Relaxed crystal structures

TlAg3Te2 (C2/m), relaxed in r2SCAN+rVV10:
{"group": "C2/m", "cell": {"a": 17.086, "b": 4.463, "c": 9.039, "beta": 113.6}, "sites": [["Tl", "4i", 0.8689, 0, 0.9565], ["Ag", "4i", 0.5872, 0, 0.6374], ["Ag", "4i", 0.9374, 0, 0.5816], ["Ag", "4i", 0.3071, 0, 0.5345], ["Te", "4i", 0.7913, 0, 0.2789], ["Te", "4i", 0.4773, 0, 0.7881]]}

TlAg3Te2 (P-1), relaxed in r2SCAN+rVV10:
{"group": "P-1", "cell": {"a": 8.769, "b": 4.48, "c": 8.975, "alpha": 92.5, "beta": 112.27, "gamma": 102.42}, "sites": [["Tl", "2i", 0.7395, 0.88, 0.9561], ["Ag", "2i", 0.177, 0.6311, 0.6393], ["Ag", "2i", 0.87, 0.9092, 0.5789], ["Ag", "2i", 0.6131, 0.2999, 0.5345], ["Te", "2i", 0.5806, 0.7697, 0.2753], ["Te", "2i", 0.9551, 0.4633, 0.7852]]}

Tl2Ag2TeS (Pmc21), relaxed in r2SCAN+rVV10:
{"group": "Pmc2_1", "cell": {"a": 4.582, "b": 7.655, "c": 8.623}, "sites": [["Tl", "2a", 0, 0.4504, 0.994], ["Tl", "2b", 0.5, 0.091, -0.0023], ["Ag", "2a", 0, 0.8139, 0.1721], ["Ag", "2b", 0.5, 0.6471, 0.7925], ["Te", "2a", 0, 0.8549, 0.822], ["S", "2b", 0.5, 0.6577, 0.1991]]}

TlAgTe (P21/m), relaxed in r2SCAN+rVV10:
{"group": "P2_1/m", "cell": {"a": 4.66, "b": 4.774, "c": 7.648, "beta": 103.2}, "sites": [["Ag", "2e", 0.785, 0.25, -0.0058], ["Te", "2e", 0.3626, 0.25, 0.2286], ["Tl", "2e", 0.1348, 0.25, 0.6604]]}

Tl2Ag2TeS (Pmn21), relaxed in r2SCAN+rVV10:
{"group": "Pmn2_1", "cell": {"a": 4.699, "b": 8.454, "c": 7.508}, "sites": [["Tl", "2a", 0, 0.7602, 0.68], ["Tl", "2a", 0, 0.2327, 0.829], ["Ag", "2a", 0, 0.9399, 0.0869], ["Ag", "2a", 0, 0.3827, 0.4146], ["Te", "2a", 0, 0.568, 0.1117], ["S", "2a", 0, 0.0644, 0.4027]]}

Ag4TeS (P21), relaxed in r2SCAN+rVV10:
{"group": "P2_1", "cell": {"a": 4.4, "b": 6.941, "c": 8.375, "beta": 102.22}, "sites": [["Ag", "2a", 0.5229, 0.015, 0.0871], ["Ag", "2a", 1.0907, 0.9836, 0.3365], ["Ag", "2a", -0.0134, 0.3438, 0.1684], ["Ag", "2a", 0.4616, 0.6402, 0.2745], ["S", "2a", 0.1163, 0.2259, 0.9009], ["Te", "2a", 0.3868, 0.7555, 0.6071]]}

TlAgTe (P213), relaxed in r2SCAN+rVV10:
{"group": "P2_13", "cell": {"a": 7.137}, "sites": [["Tl", "4a", 0.1808, 0.1808, 0.1808], ["Ag", "4a", 0.4198, 0.4198, 0.4198], ["Te", "4a", 0.7769, 0.7769, 0.7769]]}

Tl3AgTe2 (P21/m), relaxed in r2SCAN+rVV10:
{"group": "P2_1/m", "cell": {"a": 7.447, "b": 4.937, "c": 9.954, "beta": 90.58}, "sites": [["Tl", "2e", 1.0126, 0.25, 0.7506], ["Tl", "2e", 0.4891, 0.25, 0.8001], ["Tl", "2e", 0.7204, 0.25, 0.4132], ["Ag", "2e", 0.181, 0.25, 0.0942], ["Te", "2e", 0.765, 0.25, 0.0425], ["Te", "2e", 0.2593, 0.25, 0.3728]]}

Tl2Ag2TeS (P21/m), relaxed in r2SCAN+rVV10:
{"group": "P2_1/m", "cell": {"a": 8.639, "b": 4.369, "c": 8.19, "beta": 97.43}, "sites": [["Tl", "2e", 0.8163, 0.25, 0.6544], ["Tl", "2e", 0.38, 0.25, 0.6554], ["Ag", "2e", 0.1227, 0.25, 0.9996], ["Ag", "2e", 0.6279, 0.25, 0.9998], ["Te", "2e", 0.9035, 0.25, 0.2388], ["S", "2e", 0.3977, 0.25, 0.189]]}

Tl2Ag2TeS (Pm), relaxed in r2SCAN+rVV10:
{"group": "Pm", "cell": {"a": 4.384, "b": 4.386, "c": 8.038, "beta": 96.79}, "sites": [["Tl", "1a", 0.155, 0, 0.681], ["Tl", "1b", 0.7357, 0.5, 0.3899], ["Ag", "1a", 0.6815, 0, -0.0054], ["Ag", "1b", 0.1772, 0.5, -0.0075], ["Te", "1a", 0.2289, 0, 0.2302], ["S", "1b", 0.635, 0.5, 0.7993]]}
